Relaxed crystal structures

Ag3TaTe2Se2 (F-43m), relaxed in r2SCAN+rVV10:
{"group": "F-43m", "cell": {"a": 12.505}, "sites": [["Ta", "4a", 0, 0, 0], ["Ta", "4b", 0.5, 0.5, 0.5], ["Ag", "24f", 0.2493, 0, 0], ["Se", "16e", 0.1137, 0.1137, 0.1137], ["Te", "16e", 0.6251, 0.6251, 0.6251]]}

HgCd3Te2Se2 (Pmn21), relaxed in r2SCAN+rVV10:
{"group": "Pmn2_1", "cell": {"a": 8.945, "b": 7.702, "c": 7.316}, "sites": [["Hg", "2a", 0, 0.8307, 0.988], ["Cd", "2a", 0, 0.1794, 0.4783], ["Cd", "4b", 0.2495, 0.3493, 0.0081], ["Te", "2a", 0, 0.8281, 0.3717], ["Te", "2a", 0, 0.1753, 0.8648], ["Se", "4b", 0.2505, 0.3339, 0.3694]]}

Ba3SrTe2Se2 (R-3m), relaxed in r2SCAN+rVV10:
{"group": "R-3m", "cell": {"a": 4.74, "c": 46.769}, "sites": [["Sr", "3a", 0, 0, 0], ["Ba", "3b", 0, 0, 0.5], ["Ba", "6c", 0, 0, 0.2571], ["Te", "6c", 0, 0, 0.1215], ["Se", "6c", 0, 0, 0.3694]]}

Ba3HgTe2Se2 (C2/m), relaxed in r2SCAN+rVV10:
{"group": "C2/m", "cell": {"a": 8.185, "b": 4.797, "c": 15.793, "beta": 106.25}, "sites": [["Hg", "2a", 0, 0, 0], ["Ba", "2d", 0, 0.5, 0.5], ["Ba", "4i", 0.7023, 0, 0.253], ["Te", "4i", 0.3049, 0, 0.1178], ["Se", "4i", 0.099, 0, 0.3765]]}

Cu3TaTe2Se2 (F-43m), relaxed in r2SCAN+rVV10:
{"group": "F-43m", "cell": {"a": 11.552}, "sites": [["Ta", "4a", 0, 0, 0], ["Ta", "4b", 0.5, 0.5, 0.5], ["Cu", "24f", 0.2468, 0, 0], ["Se", "16e", 0.1219, 0.1219, 0.1219], ["Te", "16e", 0.6324, 0.6324, 0.6324]]}

Cd3ZnTe2Se2 (Pmn21), relaxed in r2SCAN+rVV10:
{"group": "Pmn2_1", "cell": {"a": 8.721, "b": 7.561, "c": 7.205}, "sites": [["Zn", "2a", 0, 0.8172, 0.985], ["Cd", "2a", 0, 0.1717, 0.4873], ["Cd", "4b", 0.2489, 0.3441, 0.0149], ["Te", "2a", 0, 0.8236, 0.351], ["Te", "2a", 0, 0.1502, 0.8775], ["Se", "4b", 0.2619, 0.3293, 0.3816]]}

BaCa3Te2Se2 (P4/nmm), relaxed in r2SCAN+rVV10:
{"group": "P4/nmm", "origin": 2, "cell": {"a": 4.487, "c": 25.145}, "sites": [["Ba", "2c", 0.25, 0.25, 0.0657], ["Se", "2c", 0.25, 0.25, 0.1921], ["Ca", "2c", 0.25, 0.25, 0.3089], ["Te", "2c", 0.25, 0.25, 0.4363], ["Ca", "2c", 0.25, 0.25, 0.5623], ["Te", "2c", 0.25, 0.25, 0.6883], ["Ca", "2c", 0.25, 0.25, 0.8117], ["Se", "2c", 0.25, 0.25, 0.9311]]}

BaSr3Te2Se2 (P4/nmm), relaxed in r2SCAN+rVV10:
{"group": "P4/nmm", "origin": 2, "cell": {"a": 4.641, "c": 26.156}, "sites": [["Ba", "2c", 0.25, 0.25, 0.0631], ["Se", "2c", 0.25, 0.25, 0.1867], ["Sr", "2c", 0.25, 0.25, 0.3064], ["Te", "2c", 0.25, 0.25, 0.4354], ["Sr", "2c", 0.25, 0.25, 0.5632], ["Te", "2c", 0.25, 0.25, 0.6907], ["Sr", "2c", 0.25, 0.25, 0.8161], ["Se", "2c", 0.25, 0.25, 0.9359]]}

BaSr3Te2Se2 (P4/nmm), relaxed in HSEsol:
{"group": "P4/nmm", "origin": 2, "cell": {"a": 4.61, "c": 25.969}, "sites": [["Ba", "2c", 0.25, 0.25, 0.0632], ["Se", "2c", 0.25, 0.25, 0.1867], ["Sr", "2c", 0.25, 0.25, 0.3064], ["Te", "2c", 0.25, 0.25, 0.4354], ["Sr", "2c", 0.25, 0.25, 0.5632], ["Te", "2c", 0.25, 0.25, 0.6907], ["Sr", "2c", 0.25, 0.25, 0.8161], ["Se", "2c", 0.25, 0.25, 0.9359]]}

Ba3SrTe2Se2 (Pm), relaxed in r2SCAN+rVV10:
{"group": "Pm", "cell": {"a": 8.227, "b": 4.749, "c": 8.253, "beta": 109.39}, "sites": [["Sr", "1a", 0, 0, 0], ["Ba", "1b", 0.5009, 0.5, 0.0009], ["Ba", "1a", 0.4903, 0, 0.4719], ["Ba", "1b", 0.9907, 0.5, 0.4691], ["Se", "1a", 0.7506, 0, 0.2316], ["Se", "1b", 0.2369, 0.5, 0.2274], ["Te", "1a", 0.2414, 0, 0.7405], ["Te", "1b", 0.7542, 0.5, 0.7443]]}
